Relaxed structures from a DFT study of an O vacancy near the interface of Al2O3 on Al0.25Ga0.75N(0001)

They can include metastable forms and reference structures, such as a clean host or a free molecule. Learned potentials proposed many of the starting structures, and made any amorphous part.

A reaction's end (Al71Ga56H5N75O78, charge +1), relaxed in r2SCAN:
285
Lattice="11.4785 0 0 -0.4415 11.47 0 -0.3357 -0.4538 23.5157" pbc="T T T"
N 3.485 0.884 0.013
N 5.576 3.156 0.019
N 2.531 4.002 0.126
N 10.978 4.801 0.125
N 6.929 8.572 0.149
N 0.797 10.091 0.058
N 0.361 1.68 0.191
N 8.746 2.373 0.161
N 4.694 6.298 0.201
N 6.539 0.153 0.31
N 1.735 7.087 0.274
N 10.025 7.838 0.293
N 3.944 9.336 0.255
N 9.109 10.912 0.32
Al 5.165 1.442 0.733
Ga 2.183 2.18 0.731
Ga 7.353 3.689 0.679
Ga 6.538 6.728 0.728
Ga 10.502 3.009 0.766
Ga 4.32 4.461 0.764
Ga 1.237 5.262 0.826
Ga 9.572 5.984 0.766
Ga 0.353 8.351 0.849
Ga 2.557 10.626 0.77
Ga 10.955 11.338 0.808
Al 8.287 0.702 0.893
Al 3.48 7.583 0.856
Ga 8.668 9.086 0.895
Al 5.662 9.824 0.862
N 5.171 1.384 2.667
N 2.153 2.166 2.699
N 10.518 2.967 2.706
N 7.399 3.722 2.66
N 4.318 4.483 2.716
N 9.603 6.007 2.724
N 6.53 6.784 2.688
N 3.395 7.559 2.735
N 5.664 9.88 2.738
N 2.548 10.665 2.723
N 10.944 11.369 2.745
N 8.238 0.676 2.76
N 1.243 5.304 2.766
N 0.387 8.301 2.782
N 8.722 9.084 2.802
Al 6.502 0.174 3.344
Al 3.441 0.928 3.341
Ga 5.639 3.187 3.317
Ga 2.55 3.972 3.349
Ga 7.832 5.497 3.347
Ga 4.757 6.279 3.34
Ga 0.367 1.693 3.361
Ga 8.736 2.47 3.352
Ga 10.947 4.749 3.375
Al 1.681 7.045 3.381
Ga 10.063 7.796 3.374
Ga 6.952 8.562 3.396
Ga 3.867 9.361 3.353
Ga 0.803 10.111 3.398
Ga 9.162 10.884 3.396
N 6.521 0.172 5.238
N 3.406 0.893 5.253
N 0.313 1.718 5.312
N 8.783 2.473 5.305
N 5.648 3.209 5.269
N 2.546 3.973 5.296
N 10.926 4.704 5.332
N 7.811 5.539 5.296
N 4.799 6.311 5.295
N 1.665 7.035 5.273
N 10.033 7.832 5.321
N 6.989 8.552 5.343
N 3.841 9.384 5.297
N 0.825 10.122 5.34
N 9.172 10.832 5.342
Ga 8.285 0.676 5.925
Ga 5.177 1.425 5.903
Ga 2.1 2.188 5.948
Al 10.504 2.956 5.946
Ga 7.417 3.729 5.916
Ga 4.323 4.503 5.888
Ga 1.222 5.253 5.949
Ga 9.605 6.021 5.919
Al 6.531 6.799 5.906
Ga 3.431 7.576 5.914
Ga 0.345 8.323 5.938
Al 8.734 9.079 5.927
Ga 5.635 9.861 5.915
Al 2.551 10.629 5.926
Ga 11.389 -0.086 5.963
N 4.274 4.493 7.827
N 6.537 6.803 7.791
N 8.755 9.094 7.821
N 2.57 10.604 7.825
N -0.056 -0.053 7.918
N 8.288 0.704 7.881
N 5.164 1.444 7.851
N 2.061 2.226 7.923
N 10.5 2.902 7.855
N 7.443 3.697 7.866
N 1.253 5.223 7.923
N 9.619 6.01 7.859
N 3.435 7.62 7.865
N 0.349 8.313 7.885
N 5.588 9.871 7.861
Ga 5.632 3.234 8.44
Ga 4.761 6.297 8.413
Ga 6.966 8.613 8.44
Ga 6.505 0.19 8.501
Ga 3.399 0.919 8.511
Al 0.333 1.688 8.541
Al 8.752 2.446 8.464
Al 2.576 3.969 8.478
Ga 10.909 4.717 8.504
Ga 7.842 5.52 8.468
Ga 1.681 7.05 8.506
Ga 10.059 7.79 8.506
Al 3.858 9.375 8.471
Ga 0.811 10.093 8.537
Ga 9.196 10.881 8.499
N 8.779 2.465 10.349
N 4.77 6.28 10.331
N 5.609 3.271 10.377
N 2.656 3.981 10.39
N 7.815 5.534 10.417
N 6.942 8.694 10.374
N 3.857 9.414 10.369
N 9.217 10.883 10.445
N 6.464 0.204 10.464
N 3.372 0.89 10.482
N 0.306 1.683 10.492
N 10.878 4.696 10.476
N 1.695 7.028 10.482
N 10.063 7.758 10.453
N 0.853 10.046 10.503
Ga 7.41 3.714 10.92
Ga 1.236 5.199 10.891
Ga 5.128 1.515 11.029
Al 10.46 2.93 11.045
Al 4.387 4.564 10.984
Ga 6.505 6.862 10.958
Ga 3.497 7.597 10.975
Ga 8.75 9.107 10.998
Al 5.599 9.905 10.986
Ga 8.282 0.682 11.066
Ga 2.088 2.229 11.06
Ga 0.342 8.258 11.141
Al 2.556 10.6 11.114
Ga -0.058 -0.181 11.18
Ga 9.542 6.008 11.171
H 8.313 0.688 12.601
O 4.749 4.772 12.743
O 1.153 4.991 12.724
O 6.6 7.333 12.728
O 5.347 9.896 12.728
O 7.348 3.375 12.76
O 3.873 7.474 12.781
O 9.069 8.964 12.823
O 4.744 2.035 12.851
O 10.413 2.981 12.875
O 2.6 10.793 12.914
O 1.876 2.422 12.986
O 9.006 6.105 13.008
O 0.23 7.886 13.049
O -0.24 10.738 12.989
Al 5.699 3.403 13.622
Al 8.159 7.646 13.551
Al 0.526 3.552 13.663
Al 5.323 8.281 13.692
Al 8.775 2.86 13.752
Al 3.983 6.026 13.805
Al 0.83 6.379 13.78
Al 4.181 10.725 13.822
Al 10.58 9.209 13.933
Al 3.327 2.179 13.982
Al 1.146 11.173 14.187
O 8.688 1.291 14.627
O -0.368 5.382 14.619
O 2.396 6.176 14.655
O 5.544 0.401 14.811
O 4.14 3.568 14.834
Al 9.329 5.706 14.792
O 6.962 8.553 14.757
O 5.094 6.768 14.931
O 4.249 9.302 14.866
O 3.09 0.715 15.007
O 9.576 7.599 14.995
O 0.431 0.813 15.06
O 6.675 2.927 15.101
O 9.034 3.951 15.074
O 0.757 9.666 15.125
O 9.482 10.193 15.118
Al 10.161 0.447 15.26
Al 7.041 1.097 15.427
O 0.853 3.364 15.402
O 7.523 5.85 15.54
Al 8.005 9.54 15.832
Al 6.503 7.233 16.011
Al 7.502 4.144 16.195
Al 4.508 0.762 16.342
Al -0.123 4.747 16.335
Al 2.348 6.354 16.421
O 7.272 11.01 16.4
Al 0.545 1.935 16.546
Al 4.356 3.883 16.573
Al 4.033 9.029 16.553
O 2.516 8.103 16.742
O 10.3 1.269 16.795
Al 0.995 9.12 16.768
O 9.742 5.698 16.851
O 0.746 6.126 16.919
Al 9.63 7.475 16.899
O 6.148 1.337 17.037
O 7.979 8.186 16.998
O 3.827 2.286 17.119
O 5.319 7.957 17.242
O 5.932 4.438 17.251
O 3.275 5.128 17.29
O 10.817 8.753 17.301
O 3.951 10.666 17.293
O -0.225 3.405 17.546
O 8.473 3.719 17.705
Al 7.163 0.281 17.914
O 1.52 1.34 17.988
Al 9.602 2.392 17.952
O 1.574 9.818 18.362
Al 9.088 5.25 18.591
O 8.464 1.114 18.666
Al 3.241 2.234 18.777
O 9.692 7.124 18.904
Al 5.066 7.583 18.958
Al 10.282 9.208 18.961
Al 1.52 -0.072 19.091
Al 5.859 4.546 19.06
O 5.904 10.695 19.084
O 2.103 3.603 19.191
Al 2.898 5.239 19.223
O 8.686 10.019 19.198
Al 4.076 10.581 19.194
O -0.629 10.922 19.157
Al 0.275 3.362 19.328
O 4.631 5.924 19.307
O 3.752 8.746 19.274
O 1.687 6.589 19.358
Al 9.848 0.383 19.529
O 3.395 0.539 19.469
O 10.559 2.051 19.475
O 4.799 3.153 19.543
O 10.67 4.857 19.487
Al 1.945 8.385 19.519
O 7.523 5.069 19.69
Al -0.177 6.585 19.668
Al 7.116 9.581 19.689
O 6.525 7.966 19.843
O 0.114 8.437 19.951
O 1.568 -0.314 21.015
O 0.558 3.517 21.211
O 2.98 5.071 21.169
O 3.991 10.567 21.197
O 9.282 0.506 21.266
O 6.904 2.572 21.283
O 2.04 8.624 21.339
O 3.389 2.218 21.442
Al 5.144 2.916 21.435
O 5.65 4.713 21.428
O 10.805 6.308 21.447
O 9.111 3.678 21.467
Al 7.451 4.441 21.461
O 7.2 9.719 21.469
Al 3.165 0.392 21.551
H 8.107 7.168 21.552
O 4.788 7.599 21.588
O 10.033 9.248 21.607
Al 0.476 9.552 21.624
Al 10.653 4.49 21.735
Al 8.489 2.022 21.805
Al 2.225 3.571 21.764
Al 6.566 8.061 21.756
Al 4.391 5.862 21.852
Al 3.649 8.964 21.91
Al 9.684 7.529 21.999
Al 8.729 10.393 22.023
H 0.034 1.208 22.685
H 6.224 -0.352 22.802
H 1.372 6.649 22.768
N 7.521 5.013 23.448

A reaction's end (Al71Ga56H5N75O78, charge +1), relaxed in r2SCAN:
285
Lattice="11.4785 0 0 -0.4415 11.47 0 -0.3357 -0.4538 23.5157" pbc="T T T"
N 3.494 0.873 0.011
N 5.578 3.157 0.024
N 0.8 10.066 0.045
N 2.538 3.999 0.121
N 10.976 4.793 0.143
N 0.364 1.674 0.18
N 8.748 2.362 0.164
N 4.707 6.309 0.198
N 3.98 9.323 0.233
N 6.532 0.152 0.329
N 1.743 7.077 0.272
N 10.008 7.823 0.291
N 9.101 10.891 0.291
N 6.93 8.64 0.457
Al 5.162 1.451 0.739
Ga 2.188 2.173 0.721
Ga 7.354 3.675 0.694
Ga 2.561 10.604 0.74
Ga 10.502 3 0.767
Ga 4.324 4.464 0.762
Ga 1.241 5.255 0.827
Ga 9.572 5.98 0.789
Ga 6.541 6.715 0.75
Ga 0.34 8.326 0.824
Ga 10.956 11.328 0.775
Al 8.294 0.689 0.891
Al 3.485 7.585 0.853
Ga 8.749 9.102 0.98
Al 5.601 9.884 0.982
N 5.173 1.389 2.674
N 2.156 2.164 2.692
N 10.52 2.962 2.707
N 7.401 3.717 2.675
N 4.322 4.49 2.714
N 9.606 6.004 2.744
N 6.534 6.789 2.707
N 3.398 7.562 2.735
N 2.548 10.66 2.706
N 10.943 11.367 2.724
N 8.24 0.669 2.763
N 1.246 5.3 2.767
N 0.388 8.294 2.772
N 5.639 9.903 2.826
N 8.744 9.089 2.868
Al 3.44 0.923 3.335
Ga 5.637 3.192 3.323
Ga 2.554 3.97 3.346
Ga 4.758 6.284 3.348
Al 6.503 0.195 3.378
Ga 0.371 1.688 3.353
Ga 8.74 2.466 3.357
Ga 10.951 4.742 3.379
Ga 7.835 5.495 3.36
Al 1.682 7.043 3.377
Ga 10.08 7.786 3.401
Ga 6.955 8.571 3.418
Ga 3.844 9.361 3.385
Ga 0.8 10.107 3.382
Ga 9.174 10.897 3.42
N 3.406 0.892 5.249
N 6.526 0.186 5.263
N 0.316 1.717 5.307
N 8.787 2.474 5.309
N 5.648 3.213 5.274
N 2.549 3.973 5.293
N 10.93 4.702 5.335
N 7.814 5.54 5.306
N 4.8 6.314 5.301
N 1.667 7.035 5.271
N 10.041 7.828 5.341
N 3.833 9.384 5.319
N 0.824 10.123 5.33
N 6.991 8.556 5.36
N 9.177 10.841 5.359
Ga 8.291 0.683 5.941
Ga 5.173 1.432 5.91
Ga 2.101 2.189 5.945
Al 10.509 2.954 5.947
Ga 7.419 3.729 5.919
Ga 4.323 4.506 5.89
Ga 1.225 5.252 5.948
Ga 9.61 6.018 5.927
Al 6.533 6.801 5.913
Ga 3.429 7.574 5.922
Ga 0.353 8.325 5.942
Al 8.741 9.082 5.933
Ga 5.634 9.867 5.92
Al 2.545 10.632 5.931
Ga -0.082 -0.084 5.968
N 4.275 4.495 7.828
N 6.539 6.804 7.795
N 8.76 9.098 7.826
N 2.567 10.609 7.827
N -0.052 -0.051 7.922
N 8.292 0.708 7.892
N 5.161 1.448 7.855
N 2.061 2.229 7.92
N 10.503 2.902 7.857
N 7.445 3.697 7.869
N 1.255 5.224 7.921
N 9.623 6.009 7.864
N 3.435 7.621 7.869
N 0.353 8.317 7.887
N 5.589 9.875 7.863
Ga 5.634 3.237 8.44
Ga 4.763 6.298 8.411
Ga 6.969 8.617 8.435
Ga 6.506 0.195 8.5
Ga 3.398 0.924 8.512
Al 0.335 1.69 8.545
Al 8.755 2.449 8.47
Al 2.576 3.97 8.477
Ga 10.913 4.717 8.506
Ga 7.846 5.521 8.467
Ga 1.681 7.05 8.507
Ga 10.063 7.792 8.506
Al 3.858 9.379 8.467
Ga 0.811 10.095 8.542
Ga 9.2 10.884 8.503
N 4.772 6.281 10.326
N 8.783 2.468 10.354
N 5.612 3.274 10.375
N 2.656 3.983 10.388
N 7.819 5.536 10.414
N 6.946 8.698 10.366
N 3.857 9.418 10.362
N 9.22 10.888 10.448
N 6.465 0.209 10.459
N 3.372 0.895 10.481
N 0.307 1.685 10.495
N 10.881 4.696 10.477
N 1.694 7.029 10.48
N 10.067 7.76 10.452
N 0.853 10.048 10.506
Ga 7.413 3.717 10.919
Ga 1.239 5.201 10.892
Ga 6.509 6.864 10.944
Ga 5.13 1.518 11.024
Al 10.463 2.933 11.049
Al 4.387 4.565 10.977
Ga 3.497 7.6 10.96
Ga 8.753 9.111 10.993
Al 5.602 9.909 10.971
Ga 8.283 0.685 11.068
Ga 2.088 2.233 11.062
Ga 0.344 8.26 11.143
Al 2.557 10.604 11.11
Ga -0.056 -0.179 11.187
Ga 9.546 6.01 11.166
H 8.303 0.684 12.603
O 4.742 4.767 12.736
O 1.157 4.995 12.725
O 6.608 7.339 12.709
O 5.355 9.903 12.71
O 4.748 2.032 12.847
O 7.352 3.383 12.758
O 3.87 7.477 12.762
O 9.078 8.969 12.817
O 10.414 2.985 12.878
O 2.599 10.805 12.906
O 1.875 2.43 12.988
O 9.012 6.11 13.003
O 0.238 7.889 13.05
O -0.236 10.74 12.996
Al 8.165 7.652 13.535
Al 5.7 3.405 13.617
Al 0.524 3.561 13.671
Al 5.323 8.284 13.664
Al 8.775 2.867 13.756
Al 3.982 6.03 13.785
Al 0.833 6.383 13.781
Al 4.188 10.736 13.797
Al 10.583 9.207 13.938
Al 3.329 2.179 13.976
Al 1.148 11.174 14.193
O 8.695 1.295 14.627
O -0.363 5.376 14.617
O 2.404 6.18 14.65
O 6.968 8.567 14.73
O 5.545 0.402 14.802
O 4.148 3.558 14.832
Al 9.337 5.713 14.785
O 4.231 9.305 14.822
O 5.114 6.763 14.883
O 3.09 0.719 15.003
O 9.6 7.605 14.987
O 0.435 0.814 15.068
O 6.69 2.93 15.088
O 9.046 3.957 15.079
O 0.759 9.669 15.137
O 9.482 10.198 15.116
Al 10.166 0.451 15.265
Al 7.041 1.102 15.416
O 0.85 3.362 15.412
O 7.532 5.852 15.524
Al 7.999 9.554 15.82
Al 6.511 7.24 15.967
Al 7.51 4.147 16.189
Al 4.502 0.767 16.33
Al -0.125 4.744 16.341
Al 2.346 6.353 16.416
O 7.265 11.02 16.396
Al 4.005 9.048 16.501
Al 0.548 1.931 16.558
Al 4.352 3.877 16.57
O 2.509 8.104 16.736
O 10.302 1.266 16.805
Al 0.989 9.123 16.784
O 9.742 5.715 16.861
O 0.744 6.127 16.907
Al 9.638 7.495 16.89
O 6.14 1.353 17.021
O 7.981 8.188 16.964
O 3.813 2.283 17.118
O 5.282 7.961 17.138
O 5.933 4.429 17.237
O 3.272 5.125 17.283
O 10.817 8.766 17.327
O 3.946 10.668 17.275
O -0.224 3.401 17.559
O 8.479 3.724 17.704
Al 7.157 0.308 17.904
O 1.515 1.327 18.006
Al 9.605 2.392 17.963
O 1.596 9.81 18.376
Al 9.096 5.259 18.587
O 8.46 1.124 18.664
Al 3.231 2.222 18.778
Al 5.04 7.557 18.823
O 9.706 7.153 18.927
Al 5.867 4.526 19.046
Al 10.274 9.178 19.01
Al 1.516 -0.091 19.113
O 5.892 10.728 19.075
O 2.103 3.596 19.204
Al 2.906 5.228 19.226
O 8.674 10.03 19.18
Al 4.071 10.579 19.181
O -0.632 10.902 19.194
Al 0.268 3.362 19.344
O 4.644 5.916 19.277
O 3.787 8.73 19.269
O 1.696 6.574 19.358
Al 9.834 0.366 19.533
O 3.397 0.532 19.472
O 10.553 2.041 19.497
O 4.799 3.147 19.536
O 10.669 4.864 19.484
O 6.603 7.929 19.494
Al 1.976 8.368 19.531
Al 7.091 9.595 19.628
O 7.519 5.074 19.677
Al -0.172 6.585 19.709
O 0.162 8.431 19.976
O 1.595 -0.365 21.022
O 0.563 3.534 21.219
O 3.017 5.074 21.171
Al 6.908 7.603 21.217
O 4.03 10.56 21.181
O 9.201 0.442 21.258
O 6.907 2.567 21.282
O 2.134 8.586 21.345
O 3.397 2.207 21.442
Al 5.154 2.909 21.429
O 5.669 4.702 21.422
O 7.197 9.477 21.414
Al 3.183 0.367 21.547
O 9.114 3.666 21.479
Al 7.474 4.469 21.481
O 10.779 6.301 21.47
O 5.02 7.559 21.55
O 10.02 9.182 21.582
Al 0.496 9.483 21.619
Al 8.479 2.001 21.804
Al 2.241 3.574 21.757
Al 10.65 4.492 21.759
Al 4.437 5.869 21.852
Al 3.787 8.924 21.869
Al 9.503 7.444 21.961
Al 8.689 10.293 21.983
H 0.038 1.209 22.673
H 6.184 -0.387 22.823
H 1.385 6.635 22.766
H 6.601 8.52 23.015
N 7.516 4.996 23.491

A reaction's end (Al71Ga56H5N75O78, charge +1), relaxed in HSE06:
285
Lattice="11.4785 0 0 -0.4415 11.47 0 -0.3357 -0.4538 23.5157" pbc="T T T"
N 3.484 0.885 0.015
N 5.574 3.158 0.025
N 2.53 4.002 0.125
N 10.977 4.8 0.128
N 0.797 10.093 0.064
N 0.36 1.68 0.201
N 8.745 2.374 0.168
N 4.693 6.299 0.205
N 6.928 8.574 0.153
N 6.537 0.154 0.317
N 1.734 7.088 0.281
N 10.026 7.84 0.297
N 3.942 9.337 0.257
N 9.109 10.913 0.322
Al 5.163 1.443 0.736
Ga 2.184 2.181 0.734
Ga 7.351 3.689 0.681
Ga 6.536 6.73 0.73
Ga 10.502 3.009 0.77
Ga 4.317 4.462 0.766
Ga 1.237 5.263 0.827
Ga 9.572 5.985 0.766
Ga 2.558 10.628 0.772
Ga 10.954 11.34 0.812
Al 8.285 0.701 0.898
Al 3.479 7.584 0.861
Ga 0.354 8.352 0.854
Ga 8.667 9.088 0.895
Al 5.659 9.825 0.866
N 5.17 1.386 2.67
N 2.152 2.168 2.702
N 10.517 2.968 2.71
N 7.397 3.723 2.663
N 4.317 4.484 2.718
N 9.602 6.008 2.725
N 6.528 6.785 2.689
N 3.395 7.561 2.738
N 5.661 9.879 2.742
N 2.547 10.666 2.725
N 10.943 11.369 2.749
N 8.238 0.676 2.764
N 1.242 5.303 2.768
N 0.385 8.303 2.786
N 8.72 9.084 2.802
Al 6.5 0.174 3.343
Al 3.439 0.929 3.343
Ga 5.637 3.188 3.318
Ga 7.831 5.499 3.347
Ga 4.756 6.28 3.341
Ga 0.365 1.694 3.362
Ga 8.735 2.471 3.353
Ga 2.55 3.974 3.352
Ga 10.945 4.75 3.377
Al 1.679 7.045 3.382
Ga 10.062 7.796 3.375
Ga 6.952 8.563 3.397
Ga 3.865 9.364 3.354
Ga 0.803 10.113 3.401
Ga 9.161 10.882 3.398
N 6.52 0.173 5.238
N 3.404 0.895 5.255
N 0.312 1.719 5.313
N 8.781 2.474 5.306
N 5.647 3.21 5.27
N 2.545 3.974 5.297
N 10.924 4.707 5.332
N 7.811 5.54 5.296
N 4.798 6.312 5.296
N 1.664 7.035 5.275
N 10.033 7.832 5.322
N 6.988 8.554 5.343
N 3.84 9.385 5.298
N 0.823 10.124 5.341
N 9.172 10.833 5.343
Ga 8.285 0.677 5.924
Ga 5.176 1.426 5.901
Ga 2.097 2.191 5.949
Al 10.503 2.957 5.944
Ga 7.415 3.731 5.915
Ga 4.322 4.504 5.888
Ga 1.222 5.252 5.949
Ga 9.603 6.023 5.92
Al 6.531 6.8 5.906
Ga 3.431 7.578 5.913
Ga 0.345 8.324 5.938
Al 8.734 9.079 5.928
Ga 5.633 9.863 5.913
Al 2.551 10.629 5.926
Ga 11.389 -0.084 5.965
N 5.163 1.445 7.849
N 4.273 4.495 7.827
N 6.536 6.804 7.792
N 8.754 9.096 7.822
N 2.569 10.606 7.824
N -0.056 -0.052 7.919
N 8.287 0.705 7.88
N 2.061 2.227 7.922
N 10.499 2.905 7.853
N 7.439 3.7 7.865
N 1.252 5.225 7.922
N 9.618 6.011 7.859
N 3.435 7.62 7.864
N 0.349 8.314 7.884
N 5.589 9.874 7.858
Ga 5.63 3.235 8.438
Ga 4.761 6.298 8.413
Ga 6.964 8.615 8.436
Ga 6.503 0.191 8.499
Ga 3.399 0.921 8.508
Al 0.331 1.69 8.54
Al 8.75 2.449 8.458
Al 2.574 3.971 8.477
Ga 10.908 4.718 8.502
Ga 7.842 5.522 8.466
Ga 1.681 7.052 8.505
Ga 10.059 7.792 8.503
Al 3.859 9.377 8.467
Ga 0.812 10.094 8.535
Ga 9.196 10.885 8.497
N 8.778 2.472 10.341
N 4.771 6.28 10.332
N 5.607 3.272 10.375
N 2.654 3.983 10.39
N 7.813 5.537 10.415
N 6.942 8.697 10.37
N 3.856 9.414 10.364
N 9.218 10.884 10.443
N 6.464 0.206 10.461
N 3.372 0.893 10.478
N 0.306 1.685 10.492
N 10.876 4.7 10.472
N 1.695 7.028 10.481
N 10.063 7.76 10.45
N 0.854 10.045 10.501
Ga 7.408 3.717 10.918
Ga 1.234 5.199 10.89
Ga 5.128 1.515 11.024
Al 10.459 2.934 11.038
Al 4.386 4.564 10.983
Ga 6.506 6.866 10.957
Ga 3.498 7.597 10.969
Ga 8.75 9.109 10.995
Al 5.597 9.907 10.982
Ga 8.285 0.688 11.054
Ga 2.089 2.23 11.057
Ga 0.342 8.257 11.139
Al 2.557 10.603 11.109
Ga -0.056 -0.18 11.176
Ga 9.539 6.011 11.167
H 8.323 0.716 12.594
O 4.741 4.767 12.749
O 1.14 4.987 12.723
O 6.605 7.346 12.724
O 5.339 9.902 12.724
O 4.748 2.029 12.845
O 7.344 3.374 12.756
O 3.882 7.479 12.774
O 9.076 8.964 12.82
O 10.409 2.981 12.869
O 2.599 10.795 12.909
O 1.884 2.424 12.986
O 9.005 6.114 13.006
O 0.234 7.882 13.047
O -0.234 10.738 12.988
Al 5.697 3.394 13.623
Al 8.164 7.652 13.551
Al 8.768 2.86 13.75
Al 0.524 3.543 13.656
Al 5.327 8.29 13.687
Al 3.992 6.039 13.798
Al 0.829 6.375 13.779
Al 4.176 10.729 13.823
Al 10.585 9.212 13.928
Al 3.336 2.164 13.977
Al 1.146 11.164 14.189
O 8.695 1.291 14.624
O -0.372 5.393 14.621
O 2.404 6.173 14.646
O 5.548 0.402 14.808
O 4.152 3.54 14.84
Al 9.326 5.712 14.791
O 6.968 8.558 14.754
O 5.099 6.78 14.923
O 4.254 9.306 14.865
O 3.102 0.699 14.999
O 9.566 7.602 14.998
O 0.439 0.806 15.068
O 6.688 2.923 15.095
O 9.03 3.959 15.065
O 0.753 9.659 15.126
O 9.49 10.195 15.111
Al 10.167 0.449 15.259
Al 7.048 1.093 15.422
O 0.829 3.359 15.396
O 7.521 5.853 15.553
Al 8.019 9.537 15.823
Al 6.507 7.242 16.005
Al 7.507 4.144 16.193
Al 4.518 0.753 16.34
Al -0.127 4.747 16.33
Al 2.354 6.343 16.414
O 7.285 11.007 16.389
Al 0.542 1.936 16.549
Al 4.034 9.024 16.55
Al 4.362 3.866 16.578
O 2.517 8.096 16.733
O 10.305 1.274 16.79
O 9.745 5.694 16.849
Al 0.993 9.104 16.765
O 0.754 6.117 16.908
Al 9.623 7.469 16.903
O 6.157 1.324 17.029
O 7.979 8.192 16.996
O 3.833 2.271 17.126
O 5.318 7.953 17.242
O 5.934 4.42 17.255
O 3.28 5.118 17.286
O 10.815 8.744 17.305
O 3.954 10.659 17.293
O -0.22 3.407 17.549
O 8.48 3.718 17.702
Al 7.172 0.269 17.904
O 1.519 1.344 17.998
Al 9.608 2.391 17.951
O 1.566 9.809 18.359
Al 9.092 5.242 18.591
O 8.471 1.104 18.657
Al 3.239 2.229 18.781
O 9.689 7.107 18.9
Al 5.064 7.585 18.96
Al 10.291 9.215 18.961
Al 1.523 -0.076 19.09
Al 5.859 4.542 19.061
O 5.908 10.69 19.078
O 2.106 3.6 19.199
Al 2.9 5.237 19.223
O 8.693 10.014 19.215
Al 4.077 10.576 19.191
O -0.628 10.925 19.16
Al 0.276 3.36 19.329
O 4.632 5.924 19.303
O 3.747 8.744 19.276
O 1.682 6.587 19.358
Al 9.848 0.385 19.533
O 3.394 0.532 19.468
O 10.556 2.052 19.474
O 4.798 3.155 19.55
O 10.669 4.851 19.494
Al 1.939 8.382 19.521
O 7.521 5.058 19.692
Al -0.183 6.581 19.671
Al 7.118 9.583 19.696
O 6.516 7.975 19.853
O 0.107 8.432 19.955
O 1.571 -0.318 21.015
O 0.558 3.519 21.212
O 2.984 5.07 21.17
O 3.988 10.563 21.197
O 9.275 0.51 21.268
O 6.901 2.578 21.294
O 2.035 8.623 21.339
O 3.391 2.214 21.443
Al 5.141 2.923 21.44
O 5.648 4.715 21.434
O 10.794 6.305 21.447
O 9.107 3.676 21.476
Al 7.447 4.438 21.464
O 7.199 9.722 21.474
Al 3.166 0.388 21.551
H 8.106 7.172 21.555
O 4.785 7.599 21.595
O 10.038 9.252 21.617
Al 0.478 9.554 21.63
Al 10.65 4.488 21.733
Al 8.483 2.024 21.814
Al 2.227 3.57 21.76
Al 6.559 8.068 21.763
Al 4.39 5.863 21.857
Al 3.643 8.964 21.91
Al 9.685 7.534 22.003
Al 8.729 10.395 22.023
H 0.032 1.21 22.697
H 6.222 -0.355 22.812
H 1.374 6.652 22.778
N 7.519 5.013 23.455
